Relaxed point defects in MoSeS (P-3m1)

Each is one defect in a periodic cell, named by the atoms that it adds and removes. Nearby atoms may have rearranged, and its site needn't be the most stable one. Unless it was free, the lattice is the bulk crystal's, which may come from another functional.

One S vacancy (Mo18S17Se18, charge -1, atomic moments summing to 0.9 μB), loosely relaxed in r2SCAN+rVV10:
53
Lattice="9.714 0 0 4.857 8.4126 0 0 0 12.7753" pbc="T T T"
S 1.617 0.938 1.54
S 4.859 0.936 1.537
S 8.1 0.936 1.54
S 3.236 3.736 1.535
S 6.479 3.736 1.535
S 9.716 3.733 1.539
S 4.858 6.545 1.537
S 8.096 6.543 1.537
S 11.335 6.543 1.538
Mo 3.237 1.865 3.061
Mo 6.475 1.864 3.06
Mo 9.712 1.867 3.068
Mo 4.855 4.67 3.055
Mo 8.095 4.669 3.059
Mo 11.33 4.669 3.06
Mo 6.475 7.475 3.06
Mo 9.713 7.476 3.058
Mo 12.952 7.475 3.061
Se 1.622 0.933 4.756
Se 4.859 0.934 4.755
Se 8.095 0.933 4.757
Se 3.242 3.739 4.751
Se 6.477 3.739 4.751
Se 9.715 3.741 4.756
Se 4.86 6.54 4.752
Se 8.098 6.543 4.752
Se 11.333 6.543 4.753
Se 3.227 1.857 8.034
Se 6.491 1.857 8.027
Se 9.71 1.883 8.011
Se 4.864 4.659 8.037
Se 8.087 4.695 8.008
Se 11.349 4.683 8.002
Se 6.489 7.495 8.019
Se 9.721 7.485 8.049
Se 12.947 7.472 8
Mo 1.57 0.936 9.694
Mo 4.866 0.935 9.727
Mo 8.159 0.888 9.671
Mo 3.23 3.73 9.722
Mo 6.505 3.737 9.72
Mo 9.729 3.763 9.653
Mo 11.351 6.54 9.722
Mo 4.861 6.559 9.707
Mo 8.094 6.553 9.724
S 3.183 1.862 11.232
S 6.557 1.853 11.213
S 8.135 4.63 11.223
S 11.317 4.632 11.234
S 4.865 4.669 11.223
S 6.434 7.516 11.236
S 9.723 7.476 11.243
S 12.999 7.495 11.245

One Mo vacancy (Mo17S18Se18, charge -3, atomic moments summing to 2.5 μB), relaxed in r2SCAN+rVV10:
53
Lattice="9.714 0 0 4.857 8.4126 0 0 0 12.7753" pbc="T T T"
S 9.706 3.826 1.537
S 1.639 0.919 1.592
S 4.876 0.927 1.564
S 3.207 3.718 1.57
S 6.491 3.719 1.574
S 4.851 6.571 1.586
S 8.104 6.569 1.556
S 11.335 6.577 1.563
S 8.155 0.97 1.678
Mo 3.243 1.815 3.068
Mo 6.467 1.833 3.091
Mo 4.846 4.667 3.076
Mo 8.117 4.708 3.056
Mo 11.29 4.708 3.056
Mo 6.511 7.482 3.082
Mo 9.717 7.483 3.098
Mo 12.917 7.488 3.099
Se 3.199 3.72 4.737
Se 6.493 3.738 4.746
Se 9.698 3.688 4.733
Se 1.589 0.927 4.785
Se 4.854 0.929 4.793
Se 8.102 6.536 4.78
Se 11.323 6.537 4.789
Se 4.858 6.55 4.76
Se 8.093 0.93 4.853
Se 3.237 1.87 7.98
Se 6.482 1.867 7.978
Se 9.718 1.872 7.983
Se 4.859 4.675 7.993
Se 8.101 4.673 7.979
Se 11.332 4.672 7.979
Se 6.477 7.482 7.979
Se 9.714 7.48 7.985
Se 12.955 7.485 7.976
Mo 1.627 0.934 9.681
Mo 4.862 0.941 9.682
Mo 8.097 0.936 9.681
Mo 3.239 3.739 9.686
Mo 6.484 3.737 9.686
Mo 9.718 3.747 9.683
Mo 8.095 6.545 9.683
Mo 11.341 6.545 9.68
Mo 4.861 6.55 9.688
S 3.237 1.866 11.211
S 6.481 1.865 11.212
S 9.717 1.869 11.204
S 4.86 4.672 11.208
S 8.099 4.673 11.208
S 11.334 4.675 11.208
S 6.478 7.481 11.21
S 9.717 7.477 11.201
S 12.952 7.482 11.211

One Mo vacancy (Mo17S18Se18, charge -5, atomic moments summing to 0.9 μB), relaxed in r2SCAN+rVV10:
53
Lattice="9.714 0 0 4.857 8.4126 0 0 0 12.7753" pbc="T T T"
S 4.85 0.931 1.567
S 3.207 3.716 1.584
S 6.499 3.719 1.581
S 9.707 3.855 1.557
S 4.853 6.577 1.604
S 8.105 6.582 1.564
S 11.325 6.575 1.557
S 1.622 0.918 1.659
S 8.119 0.953 1.696
Mo 3.251 1.824 3.099
Mo 6.444 1.827 3.091
Mo 4.854 4.669 3.087
Mo 8.12 4.739 3.068
Mo 11.303 4.726 3.074
Mo 6.524 7.46 3.112
Mo 9.71 7.483 3.109
Mo 12.901 7.458 3.113
Se 6.505 3.731 4.75
Se 9.702 3.691 4.714
Se 1.627 0.908 4.827
Se 4.858 0.933 4.815
Se 8.085 0.915 4.835
Se 3.207 3.729 4.758
Se 4.855 6.546 4.779
Se 8.111 6.538 4.805
Se 11.318 6.535 4.814
Se 3.242 1.873 7.955
Se 6.485 1.866 7.957
Se 9.721 1.869 7.974
Se 4.866 4.676 7.963
Se 8.097 4.678 7.957
Se 11.33 4.67 7.957
Se 6.477 7.474 7.954
Se 9.719 7.482 7.964
Se 12.956 7.491 7.955
Mo 1.643 0.924 9.667
Mo 4.859 0.946 9.669
Mo 8.092 0.938 9.673
Mo 3.245 3.744 9.671
Mo 6.481 3.735 9.673
Mo 9.711 3.758 9.673
Mo 4.863 6.545 9.676
Mo 8.087 6.544 9.675
Mo 11.343 6.533 9.667
S 3.239 1.872 11.198
S 6.479 1.864 11.204
S 9.723 1.869 11.188
S 4.863 4.671 11.198
S 8.091 4.674 11.201
S 11.335 4.67 11.197
S 6.474 7.48 11.203
S 9.721 7.48 11.188
S 12.952 7.48 11.197

One interstitial S atom (Mo18S19Se18, charge -2), loosely relaxed in r2SCAN+rVV10:
55
Lattice="9.714 0 0 4.857 8.4126 0 0 0 12.7753" pbc="T T T"
S 1.616 0.927 1.39
S 4.86 0.896 1.379
S 8.107 0.927 1.393
S 3.214 3.75 1.381
S 9.72 3.745 1.431
S 6.512 3.755 1.382
S 4.863 6.547 1.396
S 8.113 6.532 1.428
S 11.321 6.528 1.431
Mo 3.257 1.871 2.866
Mo 6.462 1.877 2.86
Mo 9.717 1.859 2.924
Mo 4.863 4.647 2.864
Mo 6.479 7.473 2.924
Mo 12.95 7.469 2.925
Mo 8.102 4.668 2.953
Mo 11.333 4.663 2.954
Mo 9.714 7.469 2.953
Se 1.67 0.955 4.582
Se 4.866 0.954 4.602
Se 8.059 0.952 4.586
Se 3.266 3.725 4.603
Se 6.463 3.724 4.599
Se 9.72 3.717 4.649
Se 4.861 6.497 4.59
Se 8.089 6.546 4.647
Se 11.346 6.543 4.646
S 14.568 8.411 6.386
Se 3.227 1.867 8.125
Se 6.485 1.863 8.125
Se 4.853 4.693 8.123
Se 9.711 1.913 8.181
Se 8.111 4.685 8.172
Se 11.308 4.685 8.168
Se 6.514 7.457 8.185
Se 9.707 7.456 8.169
Se 12.903 7.454 8.19
Mo 1.623 0.94 9.846
Mo 4.86 0.941 9.819
Mo 8.095 0.937 9.849
Mo 3.24 3.747 9.818
Mo 6.471 3.742 9.819
Mo 4.856 6.551 9.848
Mo 9.71 3.763 9.907
Mo 8.111 6.533 9.91
Mo 11.316 6.538 9.906
S 3.252 1.882 11.341
S 6.46 1.878 11.344
S 4.854 4.664 11.341
S 9.711 1.863 11.376
S 8.061 4.655 11.389
S 11.359 4.66 11.391
S 6.466 7.483 11.378
S 9.713 7.513 11.392
S 12.957 7.483 11.382

One interstitial S atom (Mo18S19Se18, charge -1, atomic moments summing to 0.8 μB), loosely relaxed in r2SCAN+rVV10:
55
Lattice="9.714 0 0 4.857 8.4126 0 0 0 12.7753" pbc="T T T"
S 1.763 0.882 1.396
S 5.017 0.857 1.398
S 8.252 0.872 1.425
S 3.348 3.702 1.388
S 6.649 3.683 1.398
S 9.855 3.694 1.439
S 5.002 6.488 1.4
S 8.255 6.48 1.435
S 11.461 6.483 1.441
Mo 3.404 1.823 2.879
Mo 6.613 1.823 2.902
Mo 9.873 1.812 2.938
Mo 5.006 4.587 2.876
Mo 6.623 7.419 2.923
Mo 13.099 7.401 2.941
Mo 8.24 4.611 2.963
Mo 11.465 4.617 2.961
Mo 9.856 7.422 2.962
Se 1.837 0.905 4.571
Se 5.003 0.901 4.621
Se 8.242 0.877 4.613
Se 3.403 3.676 4.61
Se 6.605 3.676 4.621
Se 5.021 6.418 4.582
Se 9.861 3.671 4.658
Se 8.231 6.494 4.65
Se 11.485 6.49 4.657
S 4.858 8.411 6.386
Se 3.088 1.919 8.115
Se 6.342 1.916 8.122
Se 4.712 4.738 8.114
Se 9.552 1.992 8.189
Se 7.968 4.734 8.151
Se 11.17 4.733 8.162
Se 6.33 7.533 8.158
Se 9.57 7.509 8.151
Se 12.736 7.505 8.2
Mo 1.474 1.008 9.83
Mo 4.717 0.988 9.809
Mo 7.95 0.99 9.849
Mo 3.107 3.793 9.811
Mo 6.333 3.798 9.809
Mo 4.7 6.598 9.833
Mo 9.567 3.822 9.896
Mo 7.96 6.587 9.869
Mo 11.168 6.586 9.892
S 3.112 1.926 11.331
S 6.318 1.93 11.337
S 4.718 4.716 11.333
S 6.321 7.537 11.346
S 9.571 1.921 11.372
S 7.924 4.727 11.374
S 11.225 4.707 11.383
S 12.81 7.528 11.376
S 9.556 7.553 11.373

One interstitial Se atom (Mo18S18Se19, charge -2), loosely relaxed in r2SCAN+rVV10:
55
Lattice="9.714 0 0 4.857 8.4126 0 0 0 12.7753" pbc="T T T"
S 4.857 0.891 1.348
S 3.208 3.749 1.35
S 6.514 3.756 1.35
S 1.618 0.927 1.356
S 8.101 0.927 1.358
S 9.718 3.749 1.402
S 4.86 6.541 1.361
S 8.116 6.527 1.399
S 11.312 6.522 1.402
Mo 3.261 1.873 2.83
Mo 6.454 1.879 2.822
Mo 4.861 4.638 2.826
Mo 9.715 1.861 2.884
Mo 8.101 4.666 2.927
Mo 11.33 4.66 2.928
Mo 6.481 7.469 2.883
Mo 9.711 7.467 2.927
Mo 12.943 7.465 2.885
Se 1.679 0.959 4.53
Se 8.044 0.956 4.533
Se 4.859 6.481 4.538
Se 4.865 0.955 4.573
Se 3.266 3.722 4.574
Se 6.458 3.721 4.568
Se 9.717 3.71 4.622
Se 8.082 6.546 4.62
Se 11.348 6.543 4.619
Se 4.856 8.411 6.386
Se 4.856 4.7 8.149
Se 3.225 1.867 8.152
Se 6.491 1.863 8.152
Se 9.714 1.929 8.234
Se 8.115 4.688 8.204
Se 11.307 4.688 8.198
Se 6.529 7.453 8.238
Se 9.708 7.455 8.199
Se 12.894 7.451 8.242
Mo 4.862 0.942 9.845
Mo 3.243 3.749 9.843
Mo 6.472 3.743 9.845
Mo 1.629 0.945 9.887
Mo 8.092 0.941 9.889
Mo 9.712 3.772 9.945
Mo 4.858 6.549 9.888
Mo 8.119 6.531 9.948
Mo 11.312 6.537 9.942
S 3.261 1.888 11.37
S 6.457 1.883 11.373
S 9.713 1.868 11.411
S 4.855 4.661 11.369
S 8.059 4.654 11.421
S 11.365 4.66 11.422
S 6.472 7.483 11.413
S 9.716 7.519 11.424
S 12.955 7.482 11.416

One interstitial Se atom (Mo18S18Se19, charge -1, atomic moments summing to 0.8 μB), relaxed in r2SCAN+rVV10:
55
Lattice="9.714 0 0 4.857 8.4126 0 0 0 12.7753" pbc="T T T"
S 1.737 0.888 1.382
S 4.988 0.855 1.388
S 8.217 0.878 1.413
S 3.314 3.712 1.379
S 6.622 3.692 1.389
S 9.824 3.704 1.433
S 4.971 6.49 1.388
S 8.23 6.48 1.431
S 11.424 6.483 1.436
Mo 3.382 1.832 2.857
Mo 6.574 1.832 2.883
Mo 9.844 1.822 2.915
Mo 4.975 4.585 2.856
Mo 6.596 7.422 2.902
Mo 13.062 7.401 2.92
Mo 8.211 4.616 2.958
Mo 11.432 4.621 2.956
Mo 9.825 7.424 2.958
Se 1.818 0.915 4.541
Se 4.972 0.909 4.609
Se 8.193 0.893 4.574
Se 3.375 3.681 4.599
Se 6.572 3.681 4.61
Se 4.992 6.412 4.554
Se 8.196 6.501 4.644
Se 9.831 3.67 4.651
Se 11.458 6.497 4.65
Se 4.858 8.411 6.386
Se 3.115 1.913 8.121
Se 6.377 1.908 8.128
Se 4.742 4.74 8.12
Se 9.581 1.997 8.217
Se 8.001 4.728 8.162
Se 11.198 4.729 8.173
Se 6.38 7.516 8.197
Se 9.601 7.501 8.162
Se 12.755 7.494 8.23
Mo 4.748 0.985 9.813
Mo 3.141 3.789 9.815
Mo 6.362 3.793 9.813
Mo 1.511 1.009 9.852
Mo 7.976 0.988 9.87
Mo 9.598 3.825 9.915
Mo 4.729 6.588 9.856
Mo 7.999 6.577 9.889
Mo 11.191 6.578 9.915
S 3.149 1.926 11.335
S 6.343 1.929 11.341
S 4.749 4.705 11.338
S 9.601 1.92 11.384
S 7.951 4.718 11.383
S 11.259 4.698 11.392
S 6.355 7.531 11.358
S 12.836 7.522 11.389
S 9.585 7.555 11.383

One interstitial Mo atom (Mo19S18Se18, charge +4), loosely relaxed in r2SCAN+rVV10:
55
Lattice="9.714 0 0 4.857 8.4126 0 0 0 12.7753" pbc="T T T"
Mo 14.466 8.387 0.124
S 1.715 0.808 1.53
S 4.89 0.893 1.503
S 8.023 0.98 1.466
S 3.286 3.698 1.477
S 6.53 3.725 1.484
S 9.763 3.712 1.481
S 5.029 6.501 1.534
S 8.169 6.496 1.516
S 11.365 6.497 1.486
Mo 13.025 7.445 2.943
Mo 3.295 1.839 3.004
Mo 9.766 1.812 2.966
Mo 6.487 1.862 3.003
Mo 4.898 4.604 2.995
Mo 8.152 4.63 3.027
Mo 11.382 4.627 2.997
Mo 9.766 7.429 3.03
Mo 6.593 7.398 3.11
Se 1.669 0.908 4.725
Se 4.905 0.907 4.722
Se 8.151 0.892 4.668
Se 3.285 3.706 4.707
Se 6.516 3.708 4.726
Se 9.777 3.666 4.691
Se 4.89 6.495 4.715
Se 11.426 6.512 4.685
Se 8.201 6.473 4.775
Se 3.178 1.908 8.05
Se 6.387 1.933 8.01
Se 9.679 1.932 8.045
Se 4.805 4.726 8.061
Se 8.065 4.715 8.074
Se 11.276 4.71 8.069
Se 6.438 7.507 8.078
Se 9.668 7.491 8.067
Se 12.892 7.498 8.053
Mo 4.81 0.976 9.74
Mo 8.01 1.01 9.674
Mo 6.428 3.783 9.749
Mo 1.578 0.983 9.751
Mo 3.188 3.784 9.758
Mo 9.676 3.79 9.787
Mo 4.813 6.578 9.766
Mo 8.067 6.571 9.783
Mo 11.284 6.565 9.779
S 12.893 7.608 11.243
S 3.194 1.907 11.266
S 6.417 1.91 11.252
S 9.604 1.86 11.261
S 4.811 4.705 11.276
S 8.041 4.701 11.293
S 11.295 4.706 11.296
S 6.437 7.525 11.298
S 9.678 7.522 11.275

One interstitial Mo atom (Mo19S18Se18, charge +2), loosely relaxed in r2SCAN+rVV10:
55
Lattice="9.714 0 0 4.857 8.4126 0 0 0 12.7753" pbc="T T T"
Mo 3.206 1.85 0.4
S 8.083 0.945 1.629
S 6.467 3.736 1.616
S 9.712 3.736 1.621
S 4.857 6.531 1.628
S 8.089 6.546 1.62
S 11.318 6.537 1.617
S 1.618 0.938 1.733
S 4.819 0.951 1.719
S 3.23 3.695 1.715
Mo 8.084 4.667 3.125
Mo 12.937 7.47 3.129
Mo 6.47 1.882 3.155
Mo 9.684 1.88 3.162
Mo 4.864 4.663 3.153
Mo 11.301 4.678 3.155
Mo 6.469 7.446 3.162
Mo 9.701 7.447 3.156
Mo 3.218 1.856 3.319
Se 8.078 0.916 4.841
Se 6.485 3.746 4.847
Se 9.692 3.743 4.848
Se 4.831 6.539 4.84
Se 8.087 6.526 4.848
Se 11.337 6.546 4.841
Se 1.559 0.901 4.9
Se 4.889 0.904 4.892
Se 3.227 3.783 4.889
Se 3.25 1.875 7.89
Se 6.519 1.885 7.919
Se 9.697 1.882 7.925
Se 4.896 4.701 7.919
Se 11.314 4.699 7.919
Se 9.728 7.448 7.918
Se 6.479 7.454 7.923
Se 8.104 4.678 7.956
Se 12.959 7.48 7.959
Mo 1.591 0.918 9.564
Mo 4.92 0.912 9.556
Mo 8.108 0.946 9.642
Mo 6.484 3.743 9.635
Mo 9.733 3.743 9.634
Mo 3.251 3.807 9.555
Mo 4.874 6.549 9.642
Mo 11.34 6.548 9.643
Mo 8.108 6.559 9.634
S 3.26 1.886 10.901
S 6.472 1.863 11.144
S 9.738 1.867 11.146
S 4.853 4.671 11.145
S 6.488 7.497 11.147
S 9.722 7.497 11.149
S 8.106 4.679 11.154
S 11.355 4.668 11.15
S 12.959 7.479 11.165

One interstitial Mo atom (Mo19S18Se18, charge +3, atomic moments summing to 2.7 μB), relaxed in r2SCAN+rVV10:
55
Lattice="9.714 0 0 4.857 8.4126 0 0 0 12.7753" pbc="T T T"
S 6.497 3.744 1.541
S 1.629 0.932 1.59
S 4.871 0.932 1.551
S 8.105 0.934 1.592
S 3.249 3.741 1.55
S 9.73 3.746 1.562
S 4.867 6.545 1.589
S 8.115 6.542 1.563
S 11.344 6.542 1.568
Mo 3.267 1.878 3.064
Mo 6.466 1.883 3.064
Mo 9.722 1.889 3.109
Mo 4.871 4.645 3.063
Mo 8.106 4.67 3.079
Mo 11.344 4.67 3.083
Mo 6.504 7.461 3.108
Mo 9.725 7.475 3.083
Mo 12.944 7.464 3.112
Se 1.648 0.943 4.775
Se 4.871 0.945 4.769
Se 8.091 0.946 4.78
Se 3.261 3.735 4.769
Se 6.483 3.736 4.769
Se 9.727 3.75 4.785
Se 4.872 6.522 4.779
Se 8.117 6.536 4.786
Se 11.337 6.537 4.791
Se 3.236 1.874 7.982
Se 6.456 1.875 7.986
Se 9.702 1.889 7.993
Se 4.846 4.661 7.986
Se 8.089 4.676 8.003
Se 11.312 4.676 8.003
Se 6.482 7.466 7.992
Se 9.701 7.466 8.002
Se 12.925 7.468 7.996
Mo 1.628 0.947 9.661
Mo 4.848 0.936 9.689
Mo 8.069 0.95 9.663
Mo 3.228 3.741 9.689
Mo 6.467 3.741 9.693
Mo 9.701 3.766 9.709
Mo 4.851 6.522 9.663
Mo 8.107 6.528 9.708
Mo 11.305 6.533 9.708
S 3.229 1.869 11.204
S 6.458 1.869 11.209
S 9.705 1.868 11.184
S 4.843 4.665 11.21
S 8.076 4.668 11.231
S 11.323 4.67 11.222
S 6.468 7.476 11.181
S 9.702 7.479 11.221
S 12.945 7.478 11.18
Mo 4.855 8.411 12.773

One interstitial Mo atom (Mo19S18Se18, charge +1, atomic moments summing to 0.8 μB), loosely relaxed in r2SCAN+rVV10:
55
Lattice="9.714 0 0 4.857 8.4126 0 0 0 12.7753" pbc="T T T"
Mo 3.144 1.862 0.412
S 8.062 0.937 1.633
S 6.459 3.739 1.627
S 9.712 3.721 1.633
S 4.842 6.525 1.642
S 8.071 6.545 1.633
S 11.313 6.541 1.617
S 1.561 0.886 1.698
S 4.793 0.974 1.695
S 3.251 3.708 1.698
Mo 8.081 4.662 3.132
Mo 12.924 7.469 3.141
Mo 6.457 1.882 3.158
Mo 9.67 1.85 3.167
Mo 4.858 4.664 3.175
Mo 11.308 4.683 3.151
Mo 6.447 7.44 3.186
Mo 9.692 7.451 3.152
Mo 3.194 1.86 3.313
Se 9.694 3.735 4.841
Se 8.09 6.522 4.85
Se 11.322 6.545 4.842
Se 1.553 0.899 4.903
Se 4.871 0.907 4.878
Se 8.061 0.917 4.85
Se 6.488 3.741 4.855
Se 3.216 3.779 4.889
Se 4.818 6.536 4.861
Se 3.266 1.878 7.887
Se 6.531 1.888 7.915
Se 9.712 1.887 7.923
Se 4.909 4.701 7.915
Se 11.324 4.699 7.917
Se 6.493 7.459 7.918
Se 9.738 7.451 7.915
Se 8.117 4.681 7.953
Se 12.971 7.484 7.954
Mo 1.614 0.926 9.559
Mo 4.93 0.917 9.555
Mo 8.122 0.949 9.638
Mo 6.496 3.745 9.632
Mo 9.744 3.746 9.632
Mo 3.265 3.804 9.551
Mo 11.351 6.549 9.636
Mo 4.887 6.552 9.635
Mo 8.119 6.561 9.631
S 3.283 1.892 10.935
S 6.484 1.863 11.14
S 9.758 1.868 11.144
S 4.862 4.674 11.139
S 11.369 4.67 11.145
S 6.5 7.506 11.141
S 9.736 7.5 11.144
S 8.115 4.681 11.153
S 12.971 7.482 11.158

S in place of one Mo atom (Mo17S19Se18, charge -2), loosely relaxed in r2SCAN+rVV10:
54
Lattice="9.714 0 0 4.857 8.4126 0 0 0 12.7753" pbc="T T T"
S 1.748 0.925 1.505
S 4.88 0.916 1.496
S 8.007 0.921 1.511
S 3.213 3.74 1.573
S 6.467 3.753 1.563
S 9.698 3.8 1.58
S 4.852 6.541 1.565
S 8.106 6.543 1.569
S 11.316 6.551 1.551
S 9.738 1.066 2.926
Mo 3.331 1.845 3.07
Mo 6.399 1.875 3.067
Mo 4.839 4.676 3.076
Mo 8.084 4.686 3.072
Mo 11.299 4.701 3.078
Mo 6.526 7.489 3.079
Mo 9.718 7.495 3.09
Mo 12.888 7.466 3.087
Se 1.703 0.929 4.807
Se 4.879 0.928 4.82
Se 8.04 0.934 4.812
Se 3.209 3.744 4.755
Se 6.472 3.757 4.758
Se 9.696 3.771 4.804
Se 8.104 6.528 4.765
Se 11.314 6.535 4.79
Se 4.858 6.555 4.769
Se 3.24 1.867 8
Se 6.479 1.868 8
Se 9.716 1.868 7.998
Se 4.857 4.672 7.996
Se 8.097 4.668 7.995
Se 11.332 4.669 7.995
Se 6.476 7.471 8
Se 9.714 7.475 7.999
Se 12.956 7.477 7.998
Mo 1.623 0.935 9.694
Mo 4.86 0.933 9.696
Mo 8.102 0.934 9.695
Mo 3.242 3.739 9.697
Mo 6.478 3.741 9.696
Mo 9.717 3.74 9.694
Mo 4.859 6.539 9.695
Mo 8.099 6.538 9.696
Mo 11.338 6.542 9.693
S 3.239 1.865 11.219
S 6.479 1.866 11.218
S 9.717 1.867 11.219
S 4.858 4.671 11.222
S 8.096 4.666 11.221
S 11.331 4.67 11.22
S 6.475 7.472 11.215
S 9.715 7.47 11.216
S 12.954 7.472 11.217

Se in place of one Mo atom (Mo17S18Se19, charge -2), loosely relaxed in r2SCAN+rVV10:
54
Lattice="9.714 0 0 4.857 8.4126 0 0 0 12.7753" pbc="T T T"
S 1.727 0.793 1.459
S 4.862 0.914 1.532
S 9.64 3.93 1.453
S 8.11 6.566 1.538
S 11.318 6.562 1.545
S 8.031 0.894 1.581
S 3.222 3.728 1.56
S 6.466 3.718 1.583
S 4.835 6.532 1.582
Se 10.237 2.191 2.901
Mo 3.274 1.815 3.075
Mo 6.419 1.839 3.087
Mo 4.836 4.654 3.077
Mo 8.056 4.745 3.068
Mo 11.296 4.724 3.074
Mo 6.502 7.41 3.071
Mo 12.91 7.44 3.09
Mo 9.71 7.483 3.098
Se 1.65 0.856 4.814
Se 4.859 0.926 4.807
Se 3.207 3.722 4.763
Se 6.468 3.722 4.755
Se 9.657 3.829 4.826
Se 4.836 6.53 4.76
Se 11.325 6.548 4.797
Se 8.095 6.552 4.798
Se 8.012 0.88 4.859
Se 3.232 1.864 8.003
Se 6.476 1.865 7.997
Se 9.709 1.866 8.002
Se 4.852 4.671 8
Se 8.088 4.668 8.005
Se 11.329 4.668 8.004
Se 6.467 7.473 8.006
Se 9.708 7.475 8.002
Se 12.949 7.477 7.995
Mo 1.617 0.932 9.698
Mo 4.858 0.933 9.698
Mo 8.092 0.932 9.696
Mo 3.239 3.736 9.698
Mo 6.469 3.734 9.7
Mo 9.711 3.739 9.699
Mo 4.849 6.542 9.702
Mo 8.092 6.542 9.698
Mo 11.334 6.544 9.695
S 3.235 1.864 11.221
S 6.475 1.86 11.226
S 9.708 1.866 11.222
S 4.851 4.668 11.225
S 8.086 4.669 11.218
S 11.332 4.67 11.218
S 6.469 7.472 11.219
S 9.712 7.473 11.217
S 12.944 7.477 11.224

Se in place of one Mo atom (Mo17S18Se19, charge -1, atomic moments summing to 0.8 μB), loosely relaxed in r2SCAN+rVV10:
54
Lattice="9.714 0 0 4.857 8.4126 0 0 0 12.7753" pbc="T T T"
S 1.736 0.79 1.452
S 4.855 0.915 1.531
S 3.228 3.734 1.549
S 9.642 3.929 1.451
S 8.118 6.565 1.519
S 11.313 6.554 1.541
S 8.029 0.894 1.615
S 6.469 3.718 1.576
S 4.834 6.542 1.576
Se 10.268 2.199 2.924
Mo 3.27 1.824 3.065
Mo 6.419 1.831 3.086
Mo 4.838 4.658 3.071
Mo 11.304 4.719 3.066
Mo 8.053 4.752 3.06
Mo 6.516 7.403 3.061
Mo 12.895 7.447 3.086
Mo 9.708 7.479 3.091
Se 6.469 3.724 4.749
Se 1.656 0.838 4.791
Se 4.848 0.926 4.8
Se 8 0.875 4.839
Se 3.21 3.724 4.758
Se 9.645 3.829 4.796
Se 4.839 6.538 4.751
Se 11.319 6.539 4.793
Se 8.103 6.552 4.798
Se 3.231 1.865 8.01
Se 6.471 1.865 8.007
Se 9.708 1.865 8.008
Se 4.852 4.67 8.01
Se 8.088 4.669 8.013
Se 11.326 4.668 8.01
Se 6.468 7.473 8.014
Se 9.708 7.475 8.01
Se 12.948 7.475 8.005
Mo 1.615 0.933 9.704
Mo 4.856 0.935 9.703
Mo 8.09 0.933 9.701
Mo 3.236 3.737 9.702
Mo 6.471 3.735 9.706
Mo 9.711 3.738 9.705
Mo 4.851 6.542 9.706
Mo 8.092 6.542 9.704
Mo 11.334 6.543 9.701
S 3.234 1.866 11.223
S 6.472 1.861 11.23
S 9.706 1.864 11.226
S 4.851 4.668 11.227
S 8.087 4.669 11.223
S 11.33 4.671 11.223
S 6.469 7.473 11.224
S 9.712 7.474 11.223
S 12.944 7.476 11.228

Mo in place of one S atom (Mo19S17Se18, charge +2), loosely relaxed in r2SCAN+rVV10:
54
Lattice="9.714 0 0 4.857 8.4126 0 0 0 12.7753" pbc="T T T"
S 1.606 0.925 1.347
S 8.107 0.928 1.346
S 9.711 3.707 1.343
S 4.856 0.921 1.421
S 3.251 3.731 1.416
S 6.46 3.736 1.414
S 4.859 6.509 1.414
S 8.096 6.53 1.417
S 11.333 6.528 1.42
Mo 3.229 1.859 2.911
Mo 6.475 1.862 2.911
Mo 9.71 1.851 2.892
Mo 8.083 4.649 2.908
Mo 11.334 4.647 2.908
Mo 4.85 4.653 2.934
Mo 6.463 7.455 2.91
Mo 9.711 7.461 2.932
Mo 12.959 7.456 2.911
Se 1.61 0.923 4.596
Se 4.858 0.93 4.618
Se 8.103 0.925 4.595
Se 3.226 3.718 4.626
Se 6.485 3.721 4.625
Se 9.713 3.718 4.594
Se 4.858 6.536 4.626
Se 8.088 6.524 4.616
Se 11.342 6.525 4.616
Se 4.854 4.677 8.131
Se 3.215 1.86 8.186
Se 6.502 1.868 8.177
Se 9.724 1.883 8.237
Se 8.121 4.675 8.188
Se 11.308 4.671 8.189
Se 6.484 7.509 8.187
Se 9.716 7.485 8.169
Se 12.957 7.51 8.178
Mo 3.253 3.754 9.844
Mo 6.47 3.76 9.84
Mo 4.865 6.538 9.84
Mo 4.869 0.938 9.864
Mo 8.148 0.974 9.928
Mo 8.108 6.56 9.877
Mo 11.336 6.565 9.869
Mo 1.583 0.966 9.95
Mo 9.716 3.705 9.952
S 4.855 4.678 11.344
S 3.253 1.903 11.38
S 6.49 1.919 11.374
S 8.073 4.651 11.386
S 11.363 4.677 11.382
S 6.435 7.481 11.386
S 9.717 7.487 11.376
S 13.002 7.48 11.375
Mo 9.677 1.837 12.035

Mo in place of one S atom (Mo19S17Se18, charge -2), loosely relaxed in r2SCAN+rVV10:
54
Lattice="9.714 0 0 4.857 8.4126 0 0 0 12.7753" pbc="T T T"
S 4.852 0.934 1.5
S 1.59 0.952 1.497
S 8.111 0.953 1.492
S 3.229 3.736 1.502
S 6.465 3.742 1.5
S 9.705 3.714 1.5
S 4.852 6.542 1.497
S 8.09 6.546 1.505
S 11.324 6.542 1.509
Mo 3.233 1.86 3.024
Mo 6.463 1.874 3.022
Mo 4.845 4.677 3.022
Mo 8.082 4.668 3.024
Mo 11.322 4.666 3.027
Mo 6.46 7.478 3.023
Mo 9.703 7.484 3.026
Mo 12.951 7.472 3.02
Mo 9.704 1.876 3.052
Se 1.614 0.93 4.735
Se 4.854 0.94 4.731
Se 8.082 0.931 4.732
Se 3.236 3.733 4.729
Se 6.464 3.742 4.725
Se 9.703 3.746 4.736
Se 4.849 6.547 4.726
Se 8.084 6.543 4.725
Se 11.33 6.545 4.722
Se 3.264 1.883 7.996
Se 4.878 4.675 8.039
Se 8.069 4.667 8.005
Se 11.393 4.675 7.98
Se 6.476 7.46 8.021
Se 9.706 7.458 8.039
Se 12.953 7.474 8.045
Se 6.476 1.848 8.053
Se 9.713 1.854 8.072
Mo 1.676 0.919 9.716
Mo 4.816 0.919 9.714
Mo 3.258 3.732 9.719
Mo 6.474 3.734 9.744
Mo 9.747 3.809 9.671
Mo 4.869 6.532 9.747
Mo 8.089 6.526 9.733
Mo 11.322 6.502 9.71
Mo 8.28 1.023 9.969
S 9.713 7.46 11.241
S 3.222 1.875 11.268
S 6.431 1.858 11.268
S 8.132 4.609 11.255
S 11.342 4.632 11.252
S 4.862 4.662 11.261
S 12.943 7.427 11.273
S 6.464 7.499 11.26
Mo 9.712 1.942 11.511
